Relaxed structures: amorphous Si95Al5 oxynitride with 72% N

A learned potential made each cell by melting and quenching, and DFT then relaxed it at 0 K.

A cell of the glass, with its volume free (Al2N42O16Si38), relaxed in r2SCAN+rVV10:
98
Lattice="10.4407 0 0 0 10.4407 0 0 0 10.4407" pbc="T T T"
N 5.28 4.382 0.179
N 9.371 8.033 0.158
N 3.851 9.601 0.249
Si 4.711 2.797 0.405
Si 6.487 0.293 0.456
Si 6.692 5.357 0.499
N 8.313 5.045 0.841
Si 1.193 4.72 0.926
Si 0.443 7.768 0.896
O 2.762 5.418 0.96
N 1.646 0.657 1.146
N 8.079 0.094 1.204
Si 2.391 2.241 1.27
N 0.19 6.062 1.369
O 6.045 6.192 1.734
N 4.04 2.262 1.934
Si 4.194 9.435 2.003
N 5.69 0.038 2.098
N 1.256 3.271 2.086
Si 9.062 5.555 2.27
N 0.617 8.732 2.344
Si 1.479 10.21 2.638
O 6.965 8.413 2.697
Si 7.415 9.949 2.675
N 4.282 7.899 2.805
O 6.537 2.375 2.877
Si 5.881 7.223 2.914
Si 5.164 1.586 2.977
N 3.118 10.07 3.216
N 8.989 6.873 3.449
N 8.341 4.578 3.506
Si 0.681 2.576 3.608
N 0.795 0.805 3.736
Si 10.422 7.774 3.68
N 1.352 6.66 3.839
Al 7.839 2.894 3.876
Si 2.976 7.305 3.859
O 8.194 0.065 3.951
N 3.591 5.716 4.183
N 9.539 2.284 4.263
N 6.262 6.461 4.373
O 4.732 1.156 4.488
Si 7.914 5.877 4.528
Si 9.783 0.354 4.63
N 1.494 3.604 4.749
Si 2 5.262 4.669
N 10.068 8.995 4.843
Si 3.77 10.321 4.879
Si 4.985 5.616 5.137
O 2.61 8.263 5.273
O 4.862 9.205 5.535
O 5.35 4.105 5.571
N 7.526 2.619 5.706
Si 9.182 2.491 5.977
O 9.801 6.676 6.094
N 2.712 0.158 6.252
N 7.696 5.319 6.262
Si 9.726 8.27 6.348
N 9.805 0.936 6.4
Si 6.726 3.866 6.437
N 1.915 5.375 6.431
Si 1.228 3.769 6.473
N 4.546 6.434 6.567
N 9.973 3.839 6.716
Si 2.077 9.03 6.682
Si 4.657 8.104 6.752
Si 9.24 5.385 7.017
N 0.529 8.992 7.33
N 8.501 9.087 7.262
Si 3.111 6.043 7.421
Si 2.841 1.26 7.586
N 2.034 2.758 7.578
Si 9.795 10.231 7.685
O 6.867 0.72 7.769
O 4.421 1.512 7.82
N 3.126 8.085 7.812
N 5.829 8.453 7.863
O 6.342 3.364 7.965
Si 7.061 9.575 7.954
Si 5.888 1.862 8.384
O 9.539 5.903 8.471
O 2.198 0.333 8.817
N 3.198 5.069 8.784
Si 2.152 3.645 9.1
O 9.493 0.084 9.278
Si 6.046 7.666 9.383
N 7.034 6.404 9.614
Si 3.273 8.18 9.677
N 6.97 9.352 9.779
N 0.798 4.057 9.905
Al 8.867 6.297 9.986
N 4.509 7.092 9.995
N 5.872 1.676 10.122
N 3.116 2.692 10.186
Si 3.959 5.459 10.279
N 1.688 8.42 10.276
Si 2.206 10.16 10.328
Si 8.693 9.526 10.375

A cell of the glass, with its volume free (Al2N44O17Si40), relaxed in r2SCAN+rVV10:
103
Lattice="10.6657 0 0 0 10.6657 0 0 0 10.6657" pbc="T T T"
O 9.815 2.085 0.042
N 5.444 10.015 0.009
O 7.119 1.804 0.065
N 9.667 7.28 0.378
N 3.546 3.365 0.538
Si 7.046 5.103 0.502
Si 0.237 3.202 0.606
Si 8.975 8.801 0.66
N 1.615 6.597 1.004
O 3.235 8.725 1.119
N 6.113 3.876 1.259
N 4.261 5.945 1.265
Si 4.253 9.972 1.252
N 10.293 4.626 1.533
Si 7.005 2.442 1.602
N 3.406 0.743 1.74
Si 4.511 4.287 1.666
Si 0.111 6.309 1.691
Si 3.111 7.158 1.663
N 1.235 2.399 1.79
Si 2.971 2.4 1.763
N 7.865 5.853 1.909
N 8.466 8.742 2.23
O 6.417 1.062 2.267
N 9.985 0.455 2.439
Si 8.881 4.543 2.595
N 8.165 3.006 2.713
Si 0.713 1.159 2.777
Si 7.484 7.302 2.773
N 3.883 3.339 2.992
N 4.673 9.742 3.008
N 5.941 7.461 3.099
N 3.212 7.333 3.31
Si 9.034 10.09 3.263
Si 3.509 0.396 3.446
N 0.224 6.808 3.388
Si 5.991 0.191 3.575
Si 4.677 8.137 3.833
N 1.905 0.857 3.961
Si 1.808 7.161 4.202
N 7.443 10.215 4.155
N 4.795 1.132 4.332
N 9.05 4.862 4.302
O 8.257 7.398 4.342
Si 4.528 2.821 4.565
Al 7.871 3.316 4.607
Si 9.677 6.394 4.624
N 9.735 9.559 4.787
N 5.992 3.62 5.051
N 1.799 8.603 5.089
Si 8.155 8.992 5.097
O 2.047 5.883 5.167
N 4.702 8.602 5.484
Si 2.019 1.3 5.673
O 8.676 2.189 5.691
N 3.159 2.603 5.705
Si 0.286 8.815 5.747
O 6.416 6.234 6.136
N 10.111 7.24 6.102
O 2.8 10.658 6.164
Si 3.211 9.04 6.296
O 0.588 1.729 6.387
Si 5.838 4.747 6.358
Si 2.708 5.851 6.658
Al 5.911 7.799 6.657
N 7.735 8.737 6.687
N 4.175 4.885 6.756
Si 9.68 2.063 6.942
Si 3.17 3.539 7.095
N 2.97 7.432 7.197
O 0.643 9.545 7.176
N 1.745 4.506 7.319
Si 8.95 7.525 7.36
O 6.828 4.079 7.563
N 9.643 3.599 7.825
Si 8.211 9.996 7.99
N 9.185 0.824 8.111
N 8.473 6.208 8.239
N 3.81 9.64 8.164
Si 8.183 4.494 8.333
Si 0.476 4.256 8.418
O 5.937 8.083 8.359
O 3.488 2.853 8.538
N 9.36 8.718 8.542
N 6.728 10.537 8.634
Si 3.095 8.224 8.681
Si 0.366 9.173 8.746
Si 5.341 9.5 8.901
N 0.215 5.733 9.263
N 1.531 8.095 9.354
N 3.012 5.451 9.552
Si 9.704 0.741 9.816
N 1.139 3.392 9.811
Si 2.815 3.729 9.758
Si 9.319 6.124 9.773
O 0.393 10.479 9.752
Si 1.587 6.462 9.941
O 4.084 7.638 9.856
N 8.335 4.679 10.113
O 6.02 5.804 10.061
Si 4.447 6.129 10.239
Si 6.893 0.25 10.317
N 8.545 10.279 10.6

A cell of the glass, with its volume free (Al2N44O17Si40), relaxed in r2SCAN+rVV10:
103
Lattice="10.5391 0 0 0 10.5391 0 0 0 10.5391" pbc="T T T"
O 4.226 4.294 0.144
Si 6.105 0.817 0.166
O 1.564 2.504 0.154
N 5.105 6.799 0.242
N 4.279 1.451 0.276
Si 6.689 6.094 0.295
N 7.685 7.416 0.324
N 5.974 9.542 0.345
Si 3.722 5.793 0.453
N 6.351 2.532 0.585
Si 2.654 1.291 0.654
Si 7.459 3.756 0.666
Si 1.622 7.001 0.664
Si 7.621 9.175 0.768
Si 4.766 2.979 0.922
Si 9.077 1.343 1.074
N 2.289 8.541 1.07
N 7.606 0.465 1.343
N 8.927 3.067 1.353
N 6.806 5.029 1.608
N 2.473 5.939 1.737
O 10.302 0.686 1.808
O 2.825 0.821 2.335
O 8.257 8.888 2.305
N 4.162 3.228 2.555
Si 9.773 3.679 2.697
Al 2.649 9.483 2.723
Si 7.453 5.128 3.137
Si 7.723 10.172 3.161
N 9.184 5.079 3.338
Si 3.692 1.841 3.437
N 0.382 2.731 3.367
Si 2.691 5.988 3.42
O 1.036 9.725 3.548
Al 0.005 0.808 3.563
O 4.331 5.76 3.559
N 6.645 3.783 3.78
Si 4.931 4.272 3.757
N 7.375 6.655 3.8
N 8.748 0.573 4.068
N 5.186 1.328 4.095
O 10.297 7.416 4.087
O 1.96 4.778 4.181
N 3.876 9.541 4.214
N 2.364 7.462 4.302
N 6.557 9.486 4.254
Si 8.978 6.56 4.498
O 2.591 2.192 4.577
Si 1.39 3.314 4.59
Si 0.886 8.448 4.582
Si 6.78 7.867 4.842
Si 6.149 2.569 4.895
Si 5.22 10.385 4.921
Si 3.764 8.131 5.148
O 0.192 1.014 5.404
O 8.968 2.884 5.363
N 4.861 3.685 5.37
Si 8.672 1.241 5.648
N 5.29 7.406 5.61
N 8.221 7.749 5.787
N 7.012 1.602 6.013
O 9.292 5.549 5.985
N 0.771 3.581 6.199
N 0.754 9.126 6.173
Si 9.625 3.924 6.377
N 5.105 0.066 6.803
Si 0.274 0.205 6.796
N 3.317 8.49 6.766
Si 4.511 3.796 7.014
Si 8.338 6.66 7.033
N 9.133 0.337 7.227
O 3.286 2.732 7.223
Si 5.408 6.649 7.225
Si 1.752 8.252 7.243
N 6.895 5.738 7.311
Si 6.168 1.359 7.503
Si 1.708 2.937 7.483
N 4.115 5.429 7.539
N 1.381 6.547 7.458
Si 4.48 9.27 7.737
O 8.739 3.794 7.759
N 5.863 3.113 7.862
N 1.009 1.417 7.983
Si 7.172 4.268 8.196
Si 2.547 5.601 8.31
N 5.614 8.022 8.266
N 9.277 7.032 8.375
O 1.763 4.166 8.563
Si 8.507 0.155 8.832
Si 0.403 7.099 8.774
N 1.175 8.709 8.779
N 6.924 0.804 8.974
N 3.824 9.321 9.344
Si 0.762 1.397 9.688
N 7.332 4.774 9.812
N 2.605 6.361 9.841
O 9.588 1.322 9.912
N 8.766 9.388 9.902
Si 9.035 7.675 9.954
Si 5.15 8.356 9.954
Si 2.265 9.254 10.011
N 1.672 0.201 10.401
N 0.05 6.958 10.478

A cell of the glass, with its volume free (Al2N44O17Si40), relaxed in r2SCAN+rVV10:
103
Lattice="10.4998 0 0 0 10.4998 0 0 0 10.4998" pbc="T T T"
Si 1.471 7.58 0.05
Si 2.575 5.324 0.197
N 8.225 3.655 0.296
N 6.235 5.677 0.293
N 8.953 6.617 0.258
Si 7.289 7.09 0.291
N 3.037 7.025 0.516
Si 6.782 4.247 1.144
Si 3.907 8.429 1.14
O 5.388 3.419 1.33
Si 2.508 0.843 1.539
N 2.743 9.614 1.461
Si 7.161 10.023 1.461
N 2.577 4.256 1.596
N 0.585 7.938 1.569
N 6.96 8.242 1.568
Si 9.995 1.069 1.7
Si 9.241 3.923 1.656
Si 9.878 6.712 1.705
N 10.438 2.736 1.887
N 10.451 5.134 1.853
Si 3.985 3.377 2.226
O 5.803 10.427 2.207
N 0.915 0.382 2.329
N 8.49 0.397 2.315
Si 1.074 3.996 2.389
Si 1.34 9.247 2.357
N 3.624 1.725 2.483
N 7.809 4.267 2.553
N 4.364 8.167 2.845
N 8.83 6.818 2.99
Si 6.058 7.807 3.003
N 6.014 6.091 3.254
Al 5.107 0.982 3.399
Si 7.68 5.619 3.516
O 4.404 4.016 3.658
Si 8.149 1.201 3.845
N 6.636 1.979 3.897
O 1.361 4.157 3.994
O 9.553 2.012 4.136
O 1.768 8.815 4.084
Si 4.753 5.454 4.315
Si 3.369 7.934 4.256
N 3.158 6.24 4.467
Si 9.482 6.934 4.545
N 6.718 8.214 4.514
O 0.523 6.524 4.78
N 9.5 8.602 4.879
Si 1.686 5.422 5.01
N 5.002 0.42 5.231
N 8.258 5.879 5.173
O 0.274 0.279 5.45
N 7.844 0.32 5.375
Si 0.099 1.915 5.404
Si 7.894 9.148 5.363
Si 0.477 9.22 5.373
Si 6.403 1.349 5.476
O 4.016 8.459 5.638
Si 6.932 6.864 5.698
N 1.796 2.123 5.79
N 5.712 5.621 5.808
O 4.043 3.936 6.142
Si 4.459 9.858 6.41
O 9.831 2.853 6.461
Si 2.595 3.436 6.599
N 1.549 4.788 6.605
N 6.275 2.55 6.662
Si 5.579 4.145 6.683
N 7.557 8.097 6.726
O 0.867 8.727 6.86
O 3.022 10.334 6.961
Si 2.133 1.127 7.182
Al 0.121 3.977 7.502
N 5.37 9.604 7.918
N 2.831 2.485 7.989
N 0.927 0.588 8.237
Si 8.316 8.195 8.212
O 9.631 7.191 8.258
Si 0.382 9.485 8.258
Si 6.39 2.513 8.38
N 5.998 4.228 8.367
O 9.198 4.799 8.499
N 9.148 9.673 8.472
N 8.005 1.998 8.726
O 4.744 6.686 8.66
Si 5.41 8.156 8.896
N 0.184 3.096 9.18
N 5.117 1.692 9.343
N 7.056 7.78 9.264
Si 8.995 3.262 9.352
Si 5.176 5.281 9.433
Si 9.873 6.075 9.409
Si 8.549 0.486 9.462
Si 3.554 2.577 9.51
O 1.162 8.728 9.476
Si 5.506 10.492 9.531
Si 0.787 1.58 9.629
N 3.71 4.388 9.764
N 1.03 5.995 9.947
N 4.769 9.056 10.271
N 7.125 10.49 10.291
N 9.922 0.851 10.483
N 2.35 1.664 10.495

A cell of the glass, with its volume free (Al2N44O17Si40), relaxed in r2SCAN+rVV10:
103
Lattice="10.5397 0 0 0 10.5397 0 0 0 10.5397" pbc="T T T"
N 9.733 8.726 0.059
Si 0.766 9.379 0.087
Si 5.753 8.377 0.179
O 5.663 9.995 0.191
N 8.407 0.829 0.309
Si 9.931 1.657 0.345
Si 9.192 4.055 0.293
Si 3.499 6.234 0.304
Si 4.671 0.723 0.378
O 7.605 3.662 0.378
N 0.741 0.583 0.499
N 7.432 8.31 0.603
N 4.158 7.832 0.681
N 5.775 1.96 0.806
Si 8.899 7.36 0.812
O 2.647 2.614 1.26
N 1.616 8.612 1.336
N 3.472 0.132 1.457
N 9.9 2.971 1.517
Si 2.031 1.113 1.568
O 3.17 5.352 1.617
Si 3.263 8.971 1.62
Si 3.175 3.832 2.233
N 8.794 6.895 2.41
Si 6.036 2.413 2.472
N 4.828 3.673 2.693
O 5.672 7.902 2.775
Si 7.172 7.253 3.014
Si 1.446 8.113 2.977
Si 9.227 2.827 3.058
N 6.321 0.821 3.237
N 1.425 1.079 3.193
N 6.659 5.608 3.228
N 3.101 8.534 3.303
N 7.472 3.015 3.357
N 0.696 6.73 3.423
O 0.049 9.118 3.49
N 2.155 3.784 3.619
N 9.274 1.258 3.808
N 9.527 4.323 3.826
Si 5.147 5.009 3.828
Si 0.122 0.235 3.938
Si 9.607 7.48 3.895
Si 7.836 4.642 4.01
Al 0.733 4.989 3.977
Si 4.571 8.046 4.034
N 7.96 8.256 4.137
Si 2.286 2.167 4.278
Si 5.199 0.457 4.46
Si 7.612 1.222 4.488
N 3.875 1.533 4.562
N 4.407 6.434 4.66
N 5.372 9.352 4.898
N 4.837 4.144 5.291
Si 7.118 9.026 5.361
O 0.636 10.509 5.435
N 9.779 6.852 5.545
N 6.275 1.675 5.598
N 7.71 5.219 5.596
Si 4.757 2.543 5.73
O 0.551 4.776 5.815
N 8.026 10.457 5.81
N 1.687 2.333 5.887
Si 4.286 5.483 6.167
Si 9.335 5.161 6.251
O 1.618 8.253 6.479
Si 1.181 0.856 6.674
Si 1.664 3.873 6.663
Si 0.115 7.671 6.696
N 6.962 8.046 6.713
Si 7.103 6.313 6.815
O 9.249 3.587 6.94
N 2.816 5.112 7.058
N 4.439 2.245 7.336
N 5.5 5.894 7.286
O 9.881 8.951 7.269
Si 8.996 10.303 7.287
N 2.542 0.026 7.367
Al 6.219 1.452 7.465
N 10.2 1.058 7.576
N 8.501 5.945 7.785
Si 2.353 8.905 7.819
N 5.379 10.353 7.752
Si 3.965 0.764 7.988
Si 10.066 2.726 8.038
Si 6.468 9.096 8.021
O 1.035 3.428 8.078
N 0.502 6.574 8.054
N 3.345 7.513 8.144
Si 2.183 6.21 8.294
Si 4.866 6.768 8.574
N 7.918 9.873 8.614
O 7.055 2.132 8.792
Si 9.65 6.189 8.898
N 5.918 7.923 9.105
O 1.513 9.085 9.221
O 3.799 1.013 9.594
N 9.743 2.911 9.669
O 4.667 5.716 9.832
O 2.166 5.948 9.918
Si 8.278 9.7 10.308
Si 7.195 2.128 10.384
N 9.401 5.808 10.521

A cell of the glass, with its volume free (Al2N44O17Si40), relaxed in r2SCAN+rVV10:
103
Lattice="10.5279 0 0 0 10.5279 0 0 0 10.5279" pbc="T T T"
N 9.879 8.152 0.012
N 6.273 10.248 0.039
O 9.877 5.291 0.286
N 4.528 5.951 0.334
Si 7.695 0.636 0.417
N 7.036 4.683 0.359
N 3.797 1.277 0.479
Si 6.308 6.251 0.493
O 9.182 2.978 0.639
Si 6.248 3.155 0.73
N 4.257 9.054 0.793
Al 8.205 8.371 0.875
N 2.68 3.923 0.984
Si 0.728 7.816 1.026
Si 4.869 0.066 1.124
N 0.207 0.98 1.17
N 7.066 1.851 1.487
Si 3.547 2.548 1.587
N 4.956 3.531 1.745
Si 3.963 4.978 1.667
N 7.053 7.19 1.789
N 8.297 10.106 1.831
Si 10.054 2.38 1.864
Si 10.265 5.086 1.87
N 0.619 6.47 2.194
N 0.697 9.102 2.203
O 0.44 3.66 2.262
Si 10.018 0.003 2.498
O 8.731 4.825 2.492
N 5.202 0.467 2.773
Si 6.927 0.878 2.916
O 2.904 1.959 2.94
O 9.261 1.612 3.026
N 3.649 5.6 3.143
Si 7.539 7.285 3.425
O 9.151 7.55 3.481
Si 3.759 0.851 3.779
Si 0.076 6.838 3.814
Si 1.355 9.351 3.78
N 2.907 9.951 4.03
Si 8.517 4.779 4.104
N 0.171 10.52 4.2
O 7.017 8.567 4.281
N 7.233 5.863 4.391
N 10.143 5.338 4.549
Si 4.353 6.096 4.478
N 6.991 1.189 4.587
N 1.096 7.862 4.724
N 4.612 7.652 4.922
O 0.652 2.602 5.123
N 8.643 3.392 5.1
N 4.154 1.595 5.324
Al 3.742 9.168 5.423
Si 10.272 3.891 5.477
Si 0.281 1.043 5.589
Si 6.025 8.406 5.565
Si 5.699 0.918 5.759
Si 7.96 1.963 5.804
N 5.03 5.159 5.765
Si 6.631 5.781 6.016
N 5.351 9.843 6.072
Si 1.437 7.682 6.402
N 9.256 1.055 6.54
O 1.836 6.138 6.597
N 1.676 0.793 6.655
Si 3.041 1.947 6.657
O 2.62 8.819 6.713
N 6.655 7.339 6.758
N 2.783 3.725 6.861
O 7.644 4.905 6.895
N 6.582 1.825 6.965
N 10.459 4.39 7.107
Si 4.199 4.739 7.189
Si 1.549 4.773 7.464
N 0.58 8.364 7.686
Si 9.003 5.062 7.782
Si 1.48 9.923 7.819
Si 9.037 0.202 8.114
O 5.317 3.996 8.065
N 3.987 1.673 8.15
O 3.867 6.033 8.17
Si 7.533 7.658 8.172
N 8.414 9.119 8.227
Si 5.586 2.414 8.256
N 8.959 6.665 8.309
N 0.112 0.012 8.677
Si 9.827 8.136 8.795
O 8.706 3.937 8.899
O 4.401 8.355 9.005
N 1.851 5.033 9.183
N 2.499 10.138 9.224
Si 2.988 1.206 9.492
N 1.44 2.169 9.626
N 8.736 1.015 9.651
Si 3.181 6.199 9.67
O 6.12 2.403 9.78
N 6.785 7.552 9.839
Si 0 1.059 9.999
Si 3.145 8.83 10.045
Si 5.547 8.765 10.122
Si 1.787 3.709 10.157
Si 8.634 4.299 10.442
N 2.143 7.489 10.371
